Relaxed structures: Pm-3m LaMg(111) on P63/mmc Ru(0001)

1 cell of LaMg(111) on 4 of Ru(0001), with [1-10] along [11-20]; the film is strained by −3.7% and −3.7% in the plane and +1.9% along its normal. The learned potential PET-MAD placed the film on the substrate, for up to three pairs of terminations. DFT then relaxed up to 6 Å on each side of the interface, with the rest of the substrate held and the rest of the film rigid, and the same atoms of each slab alone.

The interface (6 La, 6 Mg and 24 Ru atoms), relaxed in r2SCAN+rVV10:
36
Lattice="5.3983 0 0 -2.6992 4.6751 0 0 0 38.4" pbc="T T F"
Ru 0.001 1.557 6.816
Ru 2.7 1.557 6.816
Ru -1.349 3.895 6.816
Ru 1.35 3.895 6.816
Ru 1.35 0.779 8.868
Ru 4.049 0.779 8.868
Ru 0 3.117 8.868
Ru 2.699 3.117 8.868
Ru -0.001 1.557 11.02
Ru 2.699 1.557 11.02
Ru -1.35 3.895 11.02
Ru 1.349 3.895 11.02
Ru 1.341 0.776 13.153
Ru 4.04 0.783 13.159
Ru -0.014 3.123 13.157
Ru 2.697 3.123 13.153
Ru -0.007 1.558 15.259
Ru 2.694 1.56 15.257
Ru -1.357 3.898 15.298
Ru 1.345 3.899 15.259
Ru 4.042 0.781 17.307
Ru 1.339 0.826 17.356
Ru 0.036 3.094 17.355
Ru 2.651 3.1 17.356
Mg -1.355 3.897 19.441
Mg 1.347 2.337 19.82
La 4.044 0.78 20.092
La -1.335 3.878 22.631
Mg 4.059 0.764 23.802
La 1.363 2.32 24.855
Mg -1.337 3.879 26.02
La 4.062 0.76 27.099
Mg 1.363 2.315 28.389
La -1.339 3.871 29.538
Mg 4.059 0.75 30.474
La 1.36 2.305 31.726

The strained slab of Pm-3m LaMg(111) alone (6 La and 6 Mg atoms), relaxed in r2SCAN+rVV10:
12
Lattice="5.3983 0 0 -2.6992 4.6751 0 0 0 25.6" pbc="T T F"
Mg -1.367 3.887 6.537
La 4.031 0.771 7.603
Mg 1.335 2.327 8.515
La -1.365 3.886 9.864
Mg 4.035 0.768 10.96
La 1.335 2.327 12.107
Mg -1.365 3.885 13.272
La 4.034 0.767 14.351
Mg 1.335 2.322 15.641
La -1.367 3.878 16.79
Mg 4.031 0.756 17.726
La 1.332 2.312 18.978

The interface (6 La, 6 Mg and 24 Ru atoms), relaxed in r2SCAN+rVV10:
36
Lattice="5.3983 0 0 -2.6992 4.6751 0 0 0 38.4" pbc="T T F"
Ru 0.001 1.557 6.969
Ru 2.7 1.557 6.969
Ru -1.349 3.895 6.969
Ru 1.35 3.895 6.969
Ru 1.35 0.779 9.021
Ru 4.049 0.779 9.021
Ru 0 3.117 9.021
Ru 2.699 3.117 9.021
Ru -0.001 1.557 11.173
Ru 2.699 1.557 11.173
Ru -1.35 3.895 11.173
Ru 1.349 3.895 11.173
Ru 1.329 0.789 13.301
Ru 4.054 0.793 13.294
Ru -0.011 3.103 13.294
Ru 2.69 3.12 13.334
Ru 2.696 1.502 15.4
Ru -1.304 3.925 15.4
Ru 1.293 3.927 15.399
Ru -0.005 1.56 15.465
Ru 2.689 3.121 17.314
Ru 1.325 0.792 17.595
Ru 4.06 0.792 17.596
Ru -0.007 3.098 17.596
La 2.674 3.129 19.722
Mg 2.68 0.009 19.901
La -0.012 1.562 21.041
Mg 2.693 3.118 22.845
La 2.695 0.001 23.577
Mg -0.006 1.56 24.883
La 2.693 3.118 26.048
Mg -0.005 4.674 27.155
La -0.009 1.555 28.324
Mg 2.691 3.104 29.648
La -0.007 4.661 30.573
Mg -0.004 1.545 31.525

The strained slab of Pm-3m LaMg(111) alone (6 La and 6 Mg atoms), relaxed in r2SCAN+rVV10:
12
Lattice="5.3983 0 0 -2.6992 4.6751 0 0 0 25.6" pbc="T T F"
La 2.685 3.13 6.607
Mg 2.681 0.015 7.806
La -0.015 1.57 8.897
Mg 2.686 3.126 10.013
La 2.675 0.015 11.197
Mg -0.015 1.568 12.341
La 2.685 3.126 13.507
Mg 2.686 0.007 14.613
La -0.017 1.563 15.782
Mg 2.682 3.112 17.106
La -0.015 4.669 18.031
Mg -0.013 1.553 18.983
